Relaxed structures from a DFT study of gaseous SiCl2(py); name: dichloro(pyridine)silicon

They can include metastable forms and fragments. An ion may have rearranged or come apart. Learned potentials proposed many of the starting structures.

The neutral form of SiCl2(py) (5 C, 2 Cl, 5 H, 1 N and 1 Si atoms, singlet), relaxed in ωB97X-D3(BJ):
14
pbc="F F F"
Si -2.573 -1.106 -0.142
Cl -2.218 -2.196 1.661
Cl -3.394 0.676 0.702
C -0.023 -0.428 -1.265
C 1.272 0.067 -1.376
C 1.85 0.673 -0.261
C 1.114 0.763 0.923
C -0.172 0.244 0.953
N -0.715 -0.336 -0.125
H -0.543 -0.916 -2.094
H 1.811 -0.025 -2.321
H 2.866 1.073 -0.313
H 1.531 1.231 1.817
H -0.805 0.278 1.843

The cation of SiCl2(py) (5 C, 2 Cl, 5 H, 1 N and 1 Si atoms, charge +1, doublet), relaxed in ωB97X-D3(BJ):
14
pbc="F F F"
Si 1.173 -2.312 -0.388
Cl 1.487 -2.414 -2.371
Cl -0.128 -3.691 0.278
C 0.711 0.397 -0.859
C 0.205 1.659 -0.607
C -0.677 1.836 0.462
C -1.024 0.736 1.25
C -0.486 -0.503 0.951
N 0.362 -0.664 -0.093
H 1.401 0.202 -1.681
H 0.501 2.493 -1.248
H -1.091 2.824 0.68
H -1.71 0.831 2.094
H -0.724 -1.395 1.531

The anion of SiCl2(py) (5 C, 2 Cl, 5 H, 1 N and 1 Si atoms, charge -1, doublet), relaxed in ωB97X-D3(BJ):
14
pbc="F F F"
Si -2.453 -1.065 -0.158
Cl -2.283 -2.223 1.701
Cl -3.475 0.656 0.743
C -0.006 -0.442 -1.293
C 1.267 0.052 -1.384
C 1.885 0.688 -0.267
C 1.099 0.77 0.921
C -0.171 0.264 0.968
N -0.767 -0.356 -0.131
H -0.504 -0.934 -2.133
H 1.799 -0.054 -2.335
H 2.9 1.087 -0.317
H 1.501 1.242 1.823
H -0.791 0.315 1.863

The neutral form of SiCl(py) (5 C, 1 Cl, 5 H, 1 N and 1 Si atoms, doublet), relaxed in ωB97X-D3(BJ):
13
pbc="F F F"
Si 0.408 0.856 2.681
Cl 1.344 -0.844 3.485
C 0.497 -0.906 0.43
C 0.235 -1.184 -0.89
C -0.392 -0.239 -1.723
C -0.739 1.002 -1.141
C -0.467 1.252 0.176
N 0.155 0.315 1.008
H 0.982 -1.618 1.094
H 0.529 -2.163 -1.278
H -0.602 -0.453 -2.772
H -1.229 1.782 -1.728
H -0.721 2.2 0.657

The cation of SiCl(py) (5 C, 1 Cl, 5 H, 1 N and 1 Si atoms, charge +1, singlet), relaxed in ωB97X-D3(BJ):
13
pbc="F F F"
Si 0.422 0.879 2.746
Cl 1.318 -0.781 3.487
C 0.499 -0.903 0.42
C 0.237 -1.196 -0.907
C -0.393 -0.235 -1.704
C -0.745 0.998 -1.147
C -0.458 1.227 0.186
N 0.152 0.291 0.953
H 0.991 -1.61 1.088
H 0.526 -2.168 -1.31
H -0.609 -0.447 -2.755
H -1.233 1.775 -1.739
H -0.707 2.17 0.682

The anion of SiCl(py) (5 C, 1 Cl, 5 H, 1 N and 1 Si atoms, charge -1, singlet), relaxed in ωB97X-D3(BJ):
13
pbc="F F F"
Si 0.377 0.919 2.725
Cl 1.349 -0.887 3.538
C 0.495 -0.884 0.44
C 0.253 -1.182 -0.879
C -0.38 -0.261 -1.753
C -0.74 0.986 -1.164
C -0.481 1.249 0.152
N 0.142 0.339 1.013
H 0.979 -1.588 1.114
H 0.568 -2.167 -1.241
H -0.577 -0.49 -2.802
H -1.234 1.764 -1.756
H -0.752 2.203 0.613
